Relaxed structures: Fm-3m Ag(111) on Pna21 MgGeN2(010)

4 cells of Ag(111) on 1 of MgGeN2(010), with [1-21] along [001]; the film is strained by +3.2% and −4.9% in the plane and +0.9% along its normal. The learned potential PET-MAD placed the film on the substrate, for up to three pairs of terminations. DFT then relaxed up to 6 Å on each side of the interface, with the rest of the substrate held and the rest of the film rigid, and the same atoms of each slab alone.

The interface (Ag20Ge12Mg12N24), relaxed in r2SCAN+rVV10:
68
Lattice="5.1618 0 0 0 5.4905 0 0 0 43.2" pbc="T T F"
N 0.663 3.072 6.627
Mg 5.101 4.936 6.777
N 3.093 4.948 6.911
Ge 2.328 3.316 7.045
N 3.085 2.194 8.282
Ge 2.533 0.418 8.396
Mg 5.147 2.266 8.376
N 0.681 0.328 8.515
N 3.261 5.176 9.936
Mg 2.581 3.223 10.077
Ge 5.119 5.089 10.061
N 0.478 3.295 10.171
N 0.488 0.55 11.581
Mg 2.58 0.467 11.714
Ge 5.122 2.34 11.696
N 3.262 2.415 11.819
N 0.681 3.075 13.233
Mg 0 5.024 13.338
Ge 2.541 3.15 13.356
N 3.069 4.941 13.471
N 3.069 2.195 14.877
Ge 2.541 0.405 14.993
Mg 0 2.278 15.01
N 0.681 0.33 15.116
N 3.262 5.161 16.53
Mg 2.58 3.212 16.635
Ge 5.122 5.086 16.652
N 0.488 3.295 16.768
N 0.488 0.55 18.174
Mg 2.58 0.467 18.307
Ge 5.122 2.34 18.289
N 3.262 2.415 18.412
N 0.681 3.075 19.826
Ge 2.541 3.15 19.949
Mg 0 5.024 19.931
N 3.069 4.94 20.057
N 3.063 2.203 21.48
Ge 2.54 0.41 21.566
Mg 0.001 2.281 21.612
N 0.684 0.332 21.698
N 3.272 5.153 23.093
Ge 5.123 5.083 23.235
Mg 2.582 3.22 23.284
N 0.495 3.31 23.376
N 0.515 0.575 24.709
Mg 2.55 0.557 24.755
Ge 5.1 2.361 24.898
N 3.27 2.44 25.068
Ag 3.201 4.007 26.88
Ag 0.598 5.376 26.944
Ag 3.266 1.28 27.261
Ag 0.729 2.676 27.278
Ag 4.81 4.034 29.441
Ag 2.243 5.345 29.378
Ag 4.889 1.262 29.522
Ag 2.301 2.628 29.553
Ag 1.331 1.262 31.843
Ag 3.912 2.635 31.843
Ag 1.331 4.007 31.843
Ag 3.912 5.38 31.843
Ag 2.96 1.259 34.198
Ag 0.38 2.632 34.198
Ag 2.96 4.004 34.198
Ag 0.38 5.377 34.198
Ag 4.578 1.258 36.579
Ag 1.997 2.631 36.579
Ag 4.578 4.003 36.579
Ag 1.997 5.376 36.579

The strained slab of Fm-3m Ag(111) alone (Ag20), relaxed in r2SCAN+rVV10:
20
Lattice="5.1618 0 0 0 5.4905 0 0 0 23.04" pbc="T T F"
Ag 3.205 1.288 6.788
Ag 0.618 2.66 6.783
Ag 3.201 4.032 6.784
Ag 0.623 5.405 6.787
Ag 4.842 1.285 9.163
Ag 2.261 2.656 9.163
Ag 4.843 4.031 9.163
Ag 2.263 5.402 9.166
Ag 1.314 1.287 11.522
Ag 3.895 2.66 11.522
Ag 1.314 4.032 11.522
Ag 3.895 5.405 11.522
Ag 2.943 1.284 13.877
Ag 0.362 2.656 13.877
Ag 2.943 4.029 13.877
Ag 0.362 5.402 13.877
Ag 4.561 1.283 16.257
Ag 1.98 2.655 16.257
Ag 4.561 4.028 16.257
Ag 1.98 5.401 16.257

The interface (Ag20Ge12Mg12N24), relaxed in r2SCAN+rVV10:
68
Lattice="5.1618 0 0 0 5.4905 0 0 0 43.2" pbc="T T F"
N 3.082 2.248 6.579
Mg 5.083 2.253 6.739
N 0.708 0.36 6.855
Ge 2.46 0.684 7.016
Mg 2.57 3.246 8.308
N 3.285 5.142 8.259
Ge 5.141 5.087 8.365
N 0.475 3.3 8.473
N 0.487 0.559 9.891
Ge 5.115 2.349 10.003
Mg 2.586 0.473 10.061
N 3.26 2.425 10.122
N 0.681 3.075 11.54
Mg 0 5.024 11.645
Ge 2.541 3.15 11.662
N 3.069 4.941 11.778
N 3.069 2.195 13.184
Ge 2.541 0.405 13.299
Mg 0 2.278 13.317
N 0.681 0.33 13.422
N 3.262 5.161 14.836
Mg 2.58 3.212 14.941
Ge 5.122 5.086 14.959
N 0.488 3.295 15.074
N 0.488 0.55 16.48
Mg 2.58 0.467 16.613
Ge 5.122 2.34 16.596
N 3.262 2.415 16.718
N 0.681 3.075 18.133
Mg 0 5.024 18.238
Ge 2.541 3.15 18.255
N 3.069 4.941 18.371
N 3.069 2.195 19.777
Ge 2.541 0.405 19.892
Mg 0 2.278 19.91
N 0.683 0.33 20.012
N 3.262 5.162 21.424
Mg 2.582 3.213 21.543
Ge 5.118 5.085 21.543
N 0.486 3.298 21.67
N 0.497 0.556 23.05
Mg 2.571 0.478 23.215
Ge 5.126 2.333 23.194
N 3.276 2.396 23.322
N 0.706 3.075 24.716
Ge 2.554 3.221 24.817
Mg 5.135 5.013 24.754
N 3.092 4.963 24.897
Ag 3.167 0.559 26.873
Ag 0.586 1.977 26.881
Ag 3.237 3.258 27.303
Ag 0.673 4.736 27.401
Ag 2.13 1.871 29.437
Ag 4.707 0.61 29.466
Ag 4.823 3.316 29.584
Ag 2.269 4.641 29.609
Ag 1.26 0.551 31.892
Ag 3.841 1.923 31.892
Ag 1.26 3.296 31.892
Ag 3.841 4.669 31.892
Ag 2.889 0.547 34.247
Ag 0.308 1.92 34.247
Ag 2.889 3.293 34.247
Ag 0.308 4.665 34.247
Ag 4.507 0.546 36.627
Ag 1.926 1.919 36.627
Ag 4.507 3.292 36.627
Ag 1.926 4.664 36.627
